Relaxed surfaces of CrNaS2 (R-3m)

Miller indices refer to the conventional cell with roughly a = 3.6 Å, c = 19.4 Å. A slab's termination, or an adsorbate's site, needn't be the most stable one. Unless it was free, the lattice is the bulk crystal's, which may come from another functional.

A (10-14) slab (6 Cr, 6 Na and 12 S atoms, net moment 18 μB), relaxed in r2SCAN:
24
Lattice="3.5779 0 0 0 7.6556 0 0 0 28.2058" pbc="T T F"
S 0 4.366 7.402
Na 1.789 2.147 7.463
S 0 7.571 7.745
Cr 1.789 5.907 7.77
Na 0 3.803 10.136
S 1.789 6.024 10.086
Cr 0 0.014 10.194
S 1.789 1.65 10.349
S 0 0.03 12.627
Cr 1.789 1.678 12.793
Na 1.789 5.486 12.827
S 0 3.32 12.966
S 1.789 1.696 15.239
Cr 0 3.338 15.413
Na 0 7.186 15.378
S 1.789 4.987 15.579
S 0 3.367 17.857
Cr 1.789 5.002 18.011
Na 1.789 1.214 18.07
S 0 6.648 18.119
Cr 0 6.765 20.436
S 1.789 5.101 20.461
Na 0 2.869 20.743
S 1.789 0.651 20.804

A (10-17) slab (12 Cr, 12 Na and 24 S atoms, net moment 36 μB), relaxed in r2SCAN:
48
Lattice="7.1557 0 0 -1.7889 9.6856 0 0 0 27.1912" pbc="T T F"
Na 0.001 6.036 7.476
S 1.801 4.247 8.186
S 5.354 4.248 8.188
S 1.792 1.085 8.707
S 5.364 1.105 8.722
Cr 0.001 2.692 8.67
Cr 3.577 2.686 8.656
Na 1.822 8.798 9.48
Na 5.333 8.799 9.479
S 0.001 6.716 10.161
S 3.577 6.699 10.197
Cr 1.798 5.079 10.489
Cr 5.358 5.079 10.49
S 3.576 3.463 10.842
S 0.001 3.467 10.852
Na 1.785 1.346 11.508
Na 5.371 1.357 11.522
S 1.79 9.012 12.301
S 5.365 9.01 12.289
Cr -0.001 7.389 12.548
Cr 3.579 7.375 12.542
S 1.783 5.753 12.83
S 5.372 5.752 12.829
Na 0.003 3.684 13.598
Na 3.575 3.689 13.593
S 1.794 1.619 14.361
S 5.361 1.621 14.363
Cr 1.79 9.669 14.643
Cr 5.366 9.684 14.649
S -0.001 8.046 14.89
S 3.579 8.049 14.902
Na 1.793 6.027 15.683
Na 5.363 6.015 15.669
S 0.002 3.91 16.349
S 3.576 3.906 16.339
Cr 1.78 2.294 16.702
Cr 5.376 2.294 16.702
S 0.001 0.674 16.994
S 3.577 0.657 17.03
Na -0.034 8.26 17.711
Na 3.611 8.259 17.712
Cr 0.001 4.686 18.536
Cr 3.577 4.68 18.521
S 1.786 6.288 18.484
S 5.37 6.267 18.469
S 1.777 3.126 19.006
S 5.379 3.125 19.003
Na 3.577 1.337 19.715
